Relaxed structures: P4/nmm Ba2OTe(001) on F-43m SiC(100)

4 cells of Ba2OTe(001) on 10 of SiC(100), with [010] along [02-1]; the film is strained by −3.5% and −3.5% in the plane and +1.5% along its normal. The learned potential PET-MAD placed the film on the substrate, for up to three pairs of terminations. DFT then relaxed up to 6 Å on each side of the interface, with the rest of the substrate held and the rest of the film rigid, and the same atoms of each slab alone.

The interface (32 Ba, 90 C, 16 O, 90 Si and 16 Te atoms), relaxed in r2SCAN+rVV10:
244
Lattice="-3.0762 9.2285 0 -9.2285 -3.0762 0 0 0 53.76" pbc="T T F"
Si -7.7 -1.528 6.653
Si -4.624 1.548 6.653
Si -7.7 4.625 6.653
Si -1.548 4.625 6.653
Si -4.624 7.701 6.653
C -7.69 -2.406 8.293
C -7.691 -0.663 8.296
C -4.614 0.67 8.293
C -10.767 2.413 8.296
C -4.614 2.413 8.296
C -7.69 3.746 8.293
C -1.538 3.746 8.293
C -7.691 5.489 8.296
C -4.614 6.822 8.293
C -4.614 8.565 8.296
Si -9.229 -3.072 9.233
Si -9.23 0.002 9.233
Si -6.152 0.005 9.233
Si -3.078 0.002 9.233
Si -9.229 3.081 9.233
Si -6.154 3.078 9.233
Si -3.076 3.081 9.233
Si -9.23 6.155 9.233
Si -6.152 6.157 9.233
Si -3.078 6.155 9.233
C -9.31 -1.535 10.339
C -6.07 -1.535 10.337
C -9.147 1.541 10.337
C -6.234 1.541 10.339
C -2.994 1.541 10.337
C -9.31 4.617 10.339
C -6.07 4.617 10.337
C -3.158 4.617 10.339
C -6.234 7.693 10.339
C -2.994 7.693 10.337
Si -7.691 -1.536 11.4
Si -4.615 1.541 11.4
Si -7.691 4.617 11.4
Si -1.539 4.617 11.4
Si -4.615 7.693 11.4
Si -4.615 -1.536 11.47
Si -7.691 1.54 11.47
Si -1.538 1.54 11.47
Si -10.767 4.616 11.47
Si -4.615 4.616 11.47
C -7.691 -0.013 12.52
C -4.615 0.017 12.519
C -1.538 -0.013 12.52
C -10.767 3.063 12.52
C -7.691 3.093 12.519
C -4.615 3.063 12.52
C -1.538 3.093 12.519
C -7.691 6.139 12.52
C -10.767 6.169 12.519
C -4.615 6.169 12.519
Si -9.229 0 13.605
Si -6.152 0 13.605
Si -3.076 0 13.605
Si 0 0 13.605
Si -9.229 3.076 13.605
Si -6.152 3.076 13.605
Si -3.076 3.076 13.605
Si -9.229 6.152 13.605
Si -6.152 6.152 13.605
Si -3.076 6.152 13.605
C -9.229 -1.538 14.693
C -6.152 -1.538 14.693
C -9.229 1.538 14.693
C -6.152 1.538 14.693
C -3.076 1.538 14.693
C -9.229 4.614 14.693
C -6.152 4.614 14.693
C -3.076 4.614 14.693
C -6.152 7.69 14.693
C -3.076 7.69 14.693
Si -7.69 -1.538 15.781
Si -4.614 -1.538 15.781
Si -7.69 1.538 15.781
Si -4.614 1.538 15.781
Si -1.538 1.538 15.781
Si -10.767 4.614 15.781
Si -7.69 4.614 15.781
Si -4.614 4.614 15.781
Si -1.538 4.614 15.781
Si -4.614 7.69 15.781
C -7.69 0 16.868
C -4.614 0 16.868
C -1.538 0 16.868
C -10.767 3.076 16.868
C -7.69 3.076 16.868
C -4.614 3.076 16.868
C -1.538 3.076 16.868
C -10.767 6.152 16.868
C -7.69 6.152 16.868
C -4.614 6.152 16.868
Si -9.229 0 17.956
Si -6.152 0 17.956
Si -3.076 0 17.956
Si 0 0 17.956
Si -9.229 3.076 17.956
Si -6.152 3.076 17.956
Si -3.076 3.076 17.956
Si -9.229 6.152 17.956
Si -6.152 6.152 17.956
Si -3.076 6.152 17.956
C -9.229 -1.538 19.043
C -6.152 -1.538 19.043
C -9.229 1.538 19.043
C -6.152 1.538 19.043
C -3.076 1.538 19.043
C -9.229 4.614 19.043
C -6.152 4.614 19.043
C -3.076 4.614 19.043
C -6.152 7.69 19.043
C -3.076 7.69 19.043
Si -7.69 -1.538 20.131
Si -4.614 -1.538 20.131
Si -7.69 1.538 20.131
Si -4.614 1.538 20.131
Si -1.538 1.538 20.131
Si -10.767 4.614 20.131
Si -7.69 4.614 20.131
Si -4.614 4.614 20.131
Si -1.538 4.614 20.131
Si -4.614 7.69 20.131
C -7.697 -0.007 21.228
C -4.609 -0.008 21.227
C -1.556 0.003 21.207
C -10.772 3.084 21.227
C -7.684 3.083 21.229
C -4.628 3.071 21.21
C -1.525 3.081 21.21
C -4.597 6.149 21.207
C -10.745 6.153 21.226
C -7.712 6.152 21.226
Si -9.232 0.014 22.332
Si -6.152 -0.043 22.309
Si -3.076 -0.001 22.33
Si -0.006 0.003 22.254
Si -9.23 3.119 22.31
Si -6.149 3.063 22.333
Si -3.076 3.076 22.256
Si -6.147 6.149 22.254
Si -3.076 6.153 22.33
Si -9.228 6.152 22.383
C -9.254 -1.603 23.361
C -6.154 1.436 23.4
C -9.228 1.639 23.4
C -3.084 1.625 23.387
C -3.068 4.527 23.387
C -6.127 4.679 23.362
C -6.133 7.617 23.367
C -3.096 7.764 23.367
C -6.15 -1.505 23.494
C -9.231 4.581 23.495
Si -7.777 -1.578 24.528
Si -10.764 1.54 24.502
Si -7.691 1.537 24.507
Si -4.617 1.535 24.501
Si -1.543 1.538 24.478
Si -4.61 4.614 24.479
Si -10.857 4.661 24.545
Si -7.604 4.654 24.53
Si -7.602 7.644 24.545
Si -4.614 7.69 24.484
C -10.081 -0.001 25.424
C -8.39 0.01 25.411
C -3.912 0.011 25.414
C -2.24 0.005 25.414
C -6.992 3.064 25.41
C -5.299 3.076 25.423
C -3.912 6.148 25.414
C -2.239 6.141 25.414
C -7.66 6.138 25.664
C -10.8 6.168 25.663
Si -9.23 6.148 26.498
Si -9.215 -0.318 27.017
Si -6.165 3.376 27.018
Si -3.051 -0.052 27.051
Si -3.1 6.194 27.05
Te -9.236 6.122 29.044
Ba -9.299 -1.624 30.163
Ba -4.622 0.014 30.167
Ba -10.773 2.999 30.168
Ba -6.1 4.641 30.172
Te -7.697 1.508 30.717
Te -3.085 3.046 30.73
Te -4.621 7.66 30.832
O -4.666 -0.111 32.632
O -10.73 3.126 32.633
O -9.154 -1.606 32.654
O -6.242 4.621 32.66
Ba -10.011 0.73 33.562
Ba -2.32 0.743 33.581
Ba -5.385 2.283 33.564
Ba -3.846 5.347 33.583
Ba -6.941 -0.761 33.693
Ba -8.455 3.774 33.696
Ba -11.585 5.338 33.697
Ba -6.888 6.905 33.7
O -7.698 1.507 34.589
O -3.083 3.045 34.589
O -9.236 6.121 34.589
O -4.622 7.659 34.589
Te -9.233 -1.571 36.659
Te -4.619 -0.033 36.659
Te -10.771 3.043 36.659
Te -6.157 4.581 36.659
Ba -7.696 1.506 37.043
Ba -3.082 3.043 37.043
Ba -9.234 6.12 37.043
Ba -4.62 7.658 37.043
Ba -9.237 -1.569 40.364
Ba -4.622 -0.03 40.364
Ba -10.775 3.046 40.364
Ba -6.16 4.584 40.364
Te -7.698 1.508 40.75
Te -3.084 3.046 40.75
Te -9.236 6.122 40.75
Te -4.622 7.66 40.75
O -9.235 -1.569 42.819
O -4.621 -0.031 42.819
O -10.773 3.045 42.819
O -6.159 4.583 42.819
Ba -6.932 -0.802 43.752
Ba -10.01 0.738 43.76
Ba -2.318 0.736 43.752
Ba -5.396 2.276 43.76
Ba -8.47 3.812 43.752
Ba -11.548 5.352 43.76
Ba -3.856 5.35 43.752
Ba -6.934 6.89 43.76
O -7.696 1.508 44.718
O -3.082 3.046 44.718
O -9.234 6.122 44.718
O -4.62 7.66 44.718
Te -9.231 -1.572 46.75
Te -4.617 -0.034 46.75
Te -10.769 3.043 46.75
Te -6.155 4.581 46.75
Ba -7.693 1.504 47.115
Ba -3.079 3.042 47.115
Ba -9.231 6.119 47.115
Ba -4.617 7.657 47.115

The strained slab of P4/nmm Ba2OTe(001) alone (32 Ba, 16 O and 16 Te atoms), relaxed in r2SCAN+rVV10:
64
Lattice="-3.0762 9.2285 0 -9.2285 -3.0762 0 0 0 30.24" pbc="T T F"
Ba -6.917 -0.762 6.708
Ba -2.302 0.777 6.708
Ba -8.454 3.853 6.707
Ba -3.842 5.391 6.707
Te -9.993 0.777 7.073
Te -5.379 2.314 7.074
Te -11.531 5.39 7.072
Te -6.917 6.929 7.074
O -6.917 -0.758 9.107
O -2.304 0.78 9.107
O -8.456 3.856 9.108
O -3.842 5.394 9.108
Ba -9.225 -1.529 10.068
Ba -4.611 0.011 10.067
Ba -7.688 1.547 10.068
Ba -10.763 3.087 10.066
Ba -3.073 3.086 10.069
Ba -6.149 4.623 10.069
Ba -9.225 6.163 10.069
Ba -4.612 7.7 10.068
O -9.995 0.777 11.007
O -5.38 2.315 11.007
O -11.533 5.391 11.007
O -6.919 6.929 11.007
Te -6.916 -0.763 13.078
Te -2.302 0.775 13.078
Te -8.454 3.851 13.078
Te -3.84 5.389 13.078
Ba -9.993 0.776 13.462
Ba -5.379 2.314 13.462
Ba -11.531 5.39 13.462
Ba -6.917 6.928 13.462
Ba -6.919 -0.76 16.782
Ba -2.305 0.778 16.782
Ba -8.457 3.854 16.782
Ba -3.843 5.392 16.782
Te -9.995 0.778 17.168
Te -5.381 2.316 17.168
Te -11.533 5.392 17.168
Te -6.919 6.931 17.168
O -6.918 -0.761 19.238
O -2.304 0.777 19.238
O -8.456 3.853 19.238
O -3.842 5.391 19.238
Ba -9.229 -1.532 20.171
Ba -4.615 0.006 20.171
Ba -7.692 1.546 20.179
Ba -10.767 3.082 20.171
Ba -3.078 3.084 20.179
Ba -6.153 4.62 20.171
Ba -9.231 6.16 20.179
Ba -4.616 7.698 20.179
O -9.993 0.778 21.136
O -5.379 2.316 21.136
O -11.531 5.392 21.136
O -6.917 6.93 21.136
Te -6.914 -0.764 23.169
Te -2.3 0.774 23.169
Te -8.452 3.851 23.169
Te -3.838 5.389 23.169
Ba -9.99 0.774 23.533
Ba -5.376 2.312 23.533
Ba -11.528 5.388 23.533
Ba -6.914 6.927 23.533

The interface (32 Ba, 90 C, 16 O, 90 Si and 16 Te atoms), relaxed in r2SCAN+rVV10:
244
Lattice="-3.0762 9.2285 0 -9.2285 -3.0762 0 0 0 51.84" pbc="T T F"
C -4.616 0.035 6.502
C -7.692 3.111 6.502
C -1.539 3.111 6.502
C -10.768 6.187 6.502
C -4.616 6.187 6.502
Si -9.495 0.005 7.659
Si -5.89 0.003 7.661
Si -3.343 0.005 7.659
Si -8.966 3.08 7.661
Si -6.419 3.081 7.659
Si -2.813 3.08 7.661
Si -12.042 6.156 7.661
Si -9.495 6.157 7.659
Si -5.89 6.156 7.661
Si -3.343 6.157 7.659
C -9.232 -1.535 8.71
C -6.149 -1.536 8.71
C -9.225 1.54 8.71
C -6.156 1.541 8.71
C -3.073 1.54 8.71
C -9.232 4.617 8.71
C -6.149 4.617 8.71
C -3.08 4.617 8.71
C -6.156 7.693 8.71
C -3.073 7.693 8.71
Si -7.69 -1.525 9.808
Si -7.69 1.529 9.81
Si -1.538 1.529 9.81
Si -10.766 1.551 9.808
Si -4.614 1.551 9.808
Si -10.766 4.606 9.81
Si -7.69 4.627 9.808
Si -4.614 4.605 9.81
Si -7.69 7.682 9.81
Si -4.614 7.704 9.808
C -7.69 0.002 10.888
C -4.616 0.002 10.883
C -1.538 0.002 10.888
C -10.767 3.078 10.888
C -7.692 3.078 10.883
C -4.614 3.078 10.888
C -1.54 3.078 10.883
C -10.768 6.154 10.883
C -7.69 6.154 10.888
C -4.616 6.154 10.883
Si -9.23 0 11.979
Si -6.152 0 11.98
Si -3.078 0 11.979
Si 0 0 11.98
Si -9.228 3.077 11.98
Si -6.154 3.076 11.979
Si -3.076 3.077 11.98
Si -9.23 6.153 11.979
Si -6.152 6.153 11.98
Si -3.078 6.153 11.979
C -9.229 -1.538 13.058
C -6.152 -1.538 13.058
C -9.229 1.538 13.058
C -6.152 1.538 13.058
C -3.076 1.538 13.058
C -9.229 4.614 13.058
C -6.152 4.614 13.058
C -3.076 4.614 13.058
C -6.152 7.69 13.058
C -3.076 7.69 13.058
Si -7.69 -1.538 14.146
Si -4.614 -1.538 14.146
Si -7.69 1.538 14.146
Si -4.614 1.538 14.146
Si -1.538 1.538 14.146
Si -10.767 4.614 14.146
Si -7.69 4.614 14.146
Si -4.614 4.614 14.146
Si -1.538 4.614 14.146
Si -4.614 7.69 14.146
C -7.69 0 15.233
C -4.614 0 15.233
C -1.538 0 15.233
C -10.767 3.076 15.233
C -7.69 3.076 15.233
C -4.614 3.076 15.233
C -1.538 3.076 15.233
C -10.767 6.152 15.233
C -7.69 6.152 15.233
C -4.614 6.152 15.233
Si -9.229 0 16.321
Si -6.152 0 16.321
Si -3.076 0 16.321
Si 0 0 16.321
Si -9.229 3.076 16.321
Si -6.152 3.076 16.321
Si -3.076 3.076 16.321
Si -9.229 6.152 16.321
Si -6.152 6.152 16.321
Si -3.076 6.152 16.321
C -9.229 -1.538 17.409
C -6.152 -1.538 17.409
C -9.229 1.538 17.409
C -6.152 1.538 17.409
C -3.076 1.538 17.409
C -9.229 4.614 17.409
C -6.152 4.614 17.409
C -3.076 4.614 17.409
C -6.152 7.69 17.409
C -3.076 7.69 17.409
Si -7.69 -1.538 18.496
Si -4.614 -1.538 18.496
Si -7.69 1.538 18.496
Si -4.614 1.538 18.496
Si -1.538 1.538 18.496
Si -10.767 4.614 18.496
Si -7.69 4.614 18.496
Si -4.614 4.614 18.496
Si -1.538 4.614 18.496
Si -4.614 7.69 18.496
C -7.69 0 19.584
C -4.614 0 19.584
C -1.538 0 19.584
C -10.767 3.076 19.584
C -7.69 3.076 19.584
C -4.614 3.076 19.584
C -1.538 3.076 19.584
C -10.767 6.152 19.584
C -7.69 6.152 19.584
C -4.614 6.152 19.584
Si -9.23 0.004 20.668
Si -6.152 0.005 20.678
Si -3.076 -0.006 20.678
Si -9.229 3.085 20.678
Si -6.155 3.073 20.678
Si -3.077 3.067 20.677
Si -3.076 6.144 20.678
Si -9.228 6.162 20.677
Si -6.15 6.156 20.678
Si -3.075 9.225 20.668
C -9.229 -1.538 21.74
C -6.137 -1.529 21.767
C -9.226 1.544 21.758
C -6.163 1.538 21.762
C -3.092 1.529 21.767
C -9.233 4.628 21.766
C -6.153 4.614 21.761
C -3.071 4.601 21.766
C -6.141 7.69 21.763
C -3.078 7.684 21.759
Si -7.691 -1.507 22.826
Si -10.752 1.505 22.846
Si -1.537 1.508 22.826
Si -10.78 4.647 22.847
Si -4.586 -1.519 22.878
Si -4.642 1.519 22.878
Si -7.696 1.562 22.863
Si -4.614 4.565 22.855
Si -7.691 4.664 22.855
Si -4.608 7.667 22.863
C -7.69 0.041 23.939
C -1.538 -0.041 23.938
C -1.524 3.045 23.914
C -10.767 3.076 23.946
C -7.697 3.11 23.926
C -4.607 6.119 23.927
C -10.781 6.184 23.913
C -4.614 0 23.974
C -4.643 3.037 23.955
C -7.662 6.192 23.955
Si -9.226 3.461 24.91
Si -3.079 5.766 24.91
Si -9.232 -2.799 24.957
Si -9.225 -0.277 24.956
Si -3.068 2.904 25.042
Si -9.236 6.323 25.042
Si -6.165 -0.038 25.089
Si -3.062 0.039 25.088
Si -6.189 3.143 25.085
Si -6.116 6.087 25.085
C -3.037 4.425 26.025
C -9.274 4.803 26.024
C -9.228 -1.538 26.156
C -6.362 1.591 26.167
C -5.941 7.64 26.167
Te -5.317 2.029 28.044
Te -6.99 7.208 28.045
Ba -7.227 -0.833 28.212
Ba -2.003 0.843 28.212
Ba -8.351 3.769 28.391
Ba -3.955 5.473 28.39
Te -10.068 0.89 29.074
Te -11.466 5.275 29.077
O -6.878 -0.763 30.797
O -2.351 0.776 30.796
O -8.326 3.907 30.903
O -3.98 5.334 30.902
Ba -9.229 -1.532 31.767
Ba -4.615 0.007 31.759
Ba -7.72 1.515 31.803
Ba -10.767 3.083 31.793
Ba -3.029 3.086 31.82
Ba -9.276 6.156 31.82
Ba -4.585 7.727 31.802
Ba -6.153 4.621 32.024
O -9.998 0.776 32.772
O -5.384 2.314 32.772
O -11.536 5.39 32.772
O -6.922 6.929 32.772
Te -6.92 -0.764 34.842
Te -2.305 0.774 34.842
Te -8.458 3.85 34.842
Te -3.844 5.389 34.842
Ba -9.997 0.775 35.226
Ba -5.382 2.313 35.226
Ba -11.535 5.389 35.226
Ba -6.92 6.927 35.226
Ba -6.923 -0.761 38.547
Ba -2.309 0.777 38.547
Ba -8.461 3.853 38.547
Ba -3.847 5.391 38.547
Te -9.999 0.777 38.933
Te -5.385 2.316 38.933
Te -11.537 5.392 38.933
Te -6.923 6.93 38.933
O -6.922 -0.762 41.003
O -2.307 0.776 41.003
O -8.46 3.852 41.003
O -3.845 5.39 41.003
Ba -9.233 -1.533 41.936
Ba -4.618 0.005 41.936
Ba -7.696 1.545 41.943
Ba -10.771 3.081 41.936
Ba -3.082 3.084 41.943
Ba -6.157 4.62 41.936
Ba -9.234 6.16 41.943
Ba -4.62 7.698 41.943
O -9.996 0.777 42.901
O -5.382 2.315 42.901
O -11.534 5.391 42.901
O -6.92 6.929 42.901
Te -6.917 -0.764 44.934
Te -2.303 0.774 44.934
Te -8.455 3.85 44.934
Te -3.841 5.388 44.934
Ba -9.994 0.774 45.298
Ba -5.379 2.312 45.298
Ba -11.532 5.388 45.298
Ba -6.917 6.926 45.298
